Relaxed crystal structures

KGaTe2 (Fdd2), relaxed in r2SCAN+rVV10:
{"group": "Fdd2", "cell": {"a": 11.401, "b": 10.516, "c": 9.463}, "sites": [["K", "8a", 0, 0, 0.03], ["Ga", "8a", 0, 0, 0.479], ["Te", "16b", 0.2939, 0.9637, 0.0963]]}

GaAlP2 (P-4m2), relaxed in r2SCAN+rVV10:
{"group": "P-4m2", "cell": {"a": 3.858, "c": 5.451}, "sites": [["Ga", "1a", 0, 0, 0], ["Al", "1c", 0.5, 0.5, 0.5], ["P", "2g", 0, 0.5, 0.25]]}
